Relaxed structures: Fm-3m Ag(110) on C2/c Nb2O5(001)

8 cells of Ag(110) on 3 of Nb2O5(001), with [1-1-2] along [1-30]; the film is strained by +2.5% and −3.5% in the plane and +0.8% along its normal. The learned potential PET-MAD placed the film on the substrate, for up to three pairs of terminations. DFT then relaxed up to 6 Å on each side of the interface, with the rest of the substrate held and the rest of the film rigid, and the same atoms of each slab alone.

The interface (Ag64Nb42O105), relaxed in r2SCAN+rVV10:
211
Lattice="-7.3021 -6.385 0 7.3021 -6.385 0 0 0 44.8" pbc="T T F"
O -0.197 -12.45 6.947
O -2.631 -6.065 6.947
O 2.237 -6.065 6.947
O -5.023 -4.962 7.895
O -0.155 -4.962 7.895
O 4.713 -4.962 7.895
O -4.031 -8.228 8.101
O 0.837 -8.228 8.101
O -1.597 -1.843 8.101
Nb -3.565 -6.312 8.343
Nb 1.303 -6.312 8.343
Nb 6.171 -6.312 8.343
Nb 1.222 -10.023 8.691
Nb -1.212 -3.638 8.691
Nb 3.656 -3.638 8.691
O -0.355 -10.857 9.248
O -2.789 -4.472 9.248
O 2.079 -4.472 9.248
O -2.128 -6.971 9.653
O 2.74 -6.971 9.653
O 0.306 -0.587 9.653
O -2.739 -9.77 10.192
O 2.129 -9.77 10.192
O -0.305 -3.384 10.192
O -4.549 -5.982 10.601
O 0.319 -5.982 10.601
O 5.187 -5.982 10.601
O -0.501 -8.805 11.184
O 4.367 -8.805 11.184
Nb -6.053 -7.034 11.212
Nb -1.184 -7.034 11.212
Nb 3.684 -7.034 11.212
O 1.933 -2.42 11.184
Nb -1.184 -10.632 11.279
Nb -3.618 -4.247 11.279
Nb 1.25 -4.247 11.279
O 0.351 -11.604 11.908
O -2.083 -5.219 11.908
O 2.785 -5.219 11.908
O -2.715 -7.716 12.417
O 2.153 -7.716 12.417
O -0.281 -1.331 12.417
O -2.158 -10.604 12.776
O -4.592 -4.219 12.776
O 0.276 -4.219 12.776
O -5.22 -6.727 13.287
O -0.352 -6.727 13.287
O 4.516 -6.727 13.287
Nb 1.175 -11.314 13.943
O 0.486 -9.53 13.939
Nb -3.693 -7.746 13.935
Nb 1.175 -7.746 13.935
Nb -1.259 -4.928 13.943
Nb 3.609 -4.928 13.943
O -1.948 -3.145 13.939
O 2.92 -3.145 13.939
Nb -1.259 -1.361 13.935
O -0.352 -12.332 14.591
O -2.786 -5.947 14.591
O 2.082 -5.947 14.591
O -2.158 -8.455 15.101
O 2.71 -8.455 15.101
O 0.276 -2.07 15.101
O -5.144 -4.939 15.454
O -0.276 -4.939 15.454
O 4.592 -4.939 15.454
O -4.516 -7.447 15.964
O 0.352 -7.447 15.964
O 5.22 -7.447 15.964
O -0.486 -10.25 16.616
Nb -1.175 -8.466 16.612
Nb 3.693 -8.466 16.612
Nb -3.609 -5.649 16.62
Nb 1.259 -5.649 16.62
Nb 6.127 -5.649 16.62
O -2.92 -3.865 16.616
O 1.948 -3.865 16.616
Nb 1.259 -2.081 16.612
O -6.95 -6.667 17.268
O -2.082 -6.667 17.268
O 2.786 -6.667 17.268
O -2.71 -9.175 17.779
O 2.158 -9.175 17.779
O -0.276 -2.79 17.779
O -4.592 -5.659 18.131
O 0.276 -5.659 18.131
O 5.144 -5.659 18.131
O -5.22 -8.167 18.641
O -0.352 -8.167 18.641
O 4.516 -8.167 18.641
O 0.486 -10.97 19.293
Nb -3.693 -9.186 19.29
Nb 1.175 -9.186 19.29
Nb -6.127 -6.369 19.297
Nb -1.259 -6.369 19.297
Nb 3.609 -6.369 19.297
O -1.948 -4.585 19.293
O 2.92 -4.585 19.293
Nb -1.259 -2.801 19.29
O -2.786 -7.388 19.946
O 2.082 -7.387 19.946
O -0.352 -1.002 19.946
O -2.151 -9.906 20.444
O 0.29 -3.525 20.433
O 2.701 -9.918 20.454
O -5.14 -6.396 20.815
O -0.274 -6.392 20.818
O 4.597 -6.39 20.812
O 0.355 -8.892 21.326
O -2.086 -2.516 21.316
O 2.792 -2.513 21.319
Nb -1.173 -9.894 21.948
Nb 1.264 -3.506 21.937
O -0.48 -11.697 22
Nb -3.586 -7.092 21.971
Nb 1.262 -7.09 21.978
Nb 6.146 -7.089 21.958
O -2.916 -5.32 22.029
O 1.948 -5.317 22.018
Nb -3.619 -3.51 21.956
O -2.087 -8.129 22.647
O 2.786 -8.124 22.637
O 0.34 -1.767 22.64
O -0.286 -4.35 23.08
O 4.607 -4.329 23.119
O 2.19 -10.713 23.174
O -4.56 -7.125 23.528
O 0.297 -7.12 23.538
O 5.17 -7.11 23.499
O -0.343 -9.642 23.976
O -2.765 -3.264 23.957
O 2.086 -3.273 23.971
Nb 1.208 -10.438 24.639
Nb -1.21 -4.079 24.564
Nb 3.641 -4.077 24.588
Nb 3.69 -7.747 24.715
Nb 1.257 -1.351 24.727
Nb -1.158 -7.786 24.777
O -6.622 -5.927 24.952
O 3.178 -5.907 25.031
O -1.615 -5.897 25.149
O -2.61 -9.04 25.321
O 2.27 -8.978 25.271
O -0.16 -2.713 25.334
O 4.751 -7.992 26.112
O -0.166 -8.052 26.194
O -5.083 -7.917 26.182
Ag -0.048 -10.933 27.743
Ag -2.774 -10.171 27.743
Ag -4.683 -5.269 27.713
Ag 0.841 -6.856 27.837
Ag -1.951 -6.038 27.772
Ag -0.948 -2.187 27.784
Ag 1.805 -3.02 27.851
Ag 3.525 -7.704 27.97
Ag 1.723 -9.348 29.202
Ag -1.003 -8.523 29.167
Ag -3.711 -7.699 29.167
Ag -6.458 -6.926 29.166
Ag 5.431 -6.107 29.18
Ag 2.676 -5.314 29.186
Ag -0.077 -4.525 29.176
Ag -2.83 -3.752 29.18
Ag -2.817 -10.107 30.634
Ag 0.844 -6.933 30.647
Ag -1.888 -6.136 30.631
Ag -4.643 -5.348 30.642
Ag -0.995 -2.134 30.616
Ag -0.08 -10.914 30.656
Ag 3.574 -7.728 30.693
Ag 1.753 -2.921 30.659
Ag 1.75 -9.332 32.1
Ag -0.985 -8.525 32.09
Ag -3.723 -7.72 32.096
Ag -6.47 -6.929 32.09
Ag 5.4 -6.125 32.094
Ag 2.664 -5.325 32.097
Ag -0.074 -4.532 32.093
Ag -2.809 -3.743 32.089
Ag -0.074 -10.919 33.53
Ag -2.812 -10.121 33.53
Ag 3.577 -7.727 33.53
Ag 0.839 -6.929 33.53
Ag -1.9 -6.13 33.53
Ag -4.638 -5.332 33.53
Ag 1.751 -2.938 33.53
Ag -0.987 -2.14 33.53
Ag 1.753 -9.326 34.967
Ag -0.985 -8.528 34.967
Ag -3.723 -7.73 34.967
Ag -6.462 -6.932 34.967
Ag 5.404 -6.133 34.967
Ag 2.666 -5.335 34.967
Ag -0.072 -4.537 34.967
Ag -2.811 -3.739 34.967
Ag -0.072 -10.923 36.465
Ag -2.81 -10.125 36.465
Ag 3.579 -7.731 36.465
Ag 0.841 -6.932 36.465
Ag -1.897 -6.134 36.465
Ag -4.636 -5.336 36.465
Ag 1.754 -2.942 36.465
Ag -0.985 -2.144 36.465
Ag 1.75 -9.327 37.809
Ag -0.988 -8.529 37.809
Ag -3.726 -7.731 37.809
Ag -6.464 -6.933 37.809
Ag 5.401 -6.135 37.809
Ag 2.663 -5.336 37.809
Ag -0.075 -4.538 37.809
Ag -2.813 -3.74 37.809

The strained slab of Fm-3m Ag(110) alone (Ag64), relaxed in r2SCAN+rVV10:
64
Lattice="-7.3021 -6.385 0 7.3021 -6.385 0 0 0 23.04" pbc="T T F"
Ag -0.084 -10.941 6.511
Ag -2.822 -10.143 6.511
Ag 3.567 -7.748 6.511
Ag 0.829 -6.95 6.511
Ag -1.91 -6.152 6.511
Ag -4.648 -5.354 6.511
Ag 1.742 -2.96 6.511
Ag -0.997 -2.161 6.511
Ag 1.744 -9.345 7.857
Ag -0.995 -8.547 7.857
Ag -3.733 -7.749 7.857
Ag -6.471 -6.951 7.857
Ag 5.395 -6.152 7.857
Ag 2.656 -5.354 7.857
Ag -0.082 -4.556 7.857
Ag -2.82 -3.758 7.857
Ag -0.082 -10.941 9.357
Ag -2.82 -10.143 9.357
Ag 3.569 -7.749 9.357
Ag 0.831 -6.951 9.357
Ag -1.907 -6.153 9.357
Ag -4.646 -5.355 9.357
Ag 1.744 -2.96 9.357
Ag -0.995 -2.162 9.357
Ag 1.743 -9.345 10.793
Ag -0.995 -8.547 10.793
Ag -3.734 -7.748 10.793
Ag -6.472 -6.95 10.793
Ag 5.394 -6.152 10.793
Ag 2.656 -5.354 10.793
Ag -0.083 -4.556 10.793
Ag -2.821 -3.758 10.793
Ag -0.084 -10.941 12.25
Ag -2.822 -10.143 12.25
Ag 3.567 -7.748 12.25
Ag 0.829 -6.95 12.25
Ag -1.909 -6.152 12.25
Ag -4.647 -5.354 12.25
Ag 1.742 -2.959 12.25
Ag -0.997 -2.161 12.25
Ag 1.744 -9.348 13.688
Ag -0.995 -8.549 13.688
Ag -3.733 -7.751 13.688
Ag -6.471 -6.953 13.688
Ag 5.395 -6.155 13.688
Ag 2.656 -5.357 13.688
Ag -0.082 -4.559 13.688
Ag -2.82 -3.761 13.688
Ag -0.081 -10.944 15.186
Ag -2.82 -10.146 15.186
Ag 3.57 -7.752 15.186
Ag 0.831 -6.954 15.186
Ag -1.907 -6.156 15.186
Ag -4.645 -5.358 15.186
Ag 1.744 -2.963 15.186
Ag -0.994 -2.165 15.186
Ag 1.741 -9.348 16.529
Ag -0.998 -8.55 16.529
Ag -3.736 -7.752 16.529
Ag -6.474 -6.954 16.529
Ag 5.392 -6.156 16.529
Ag 2.654 -5.358 16.529
Ag -0.085 -4.56 16.529
Ag -2.823 -3.762 16.529
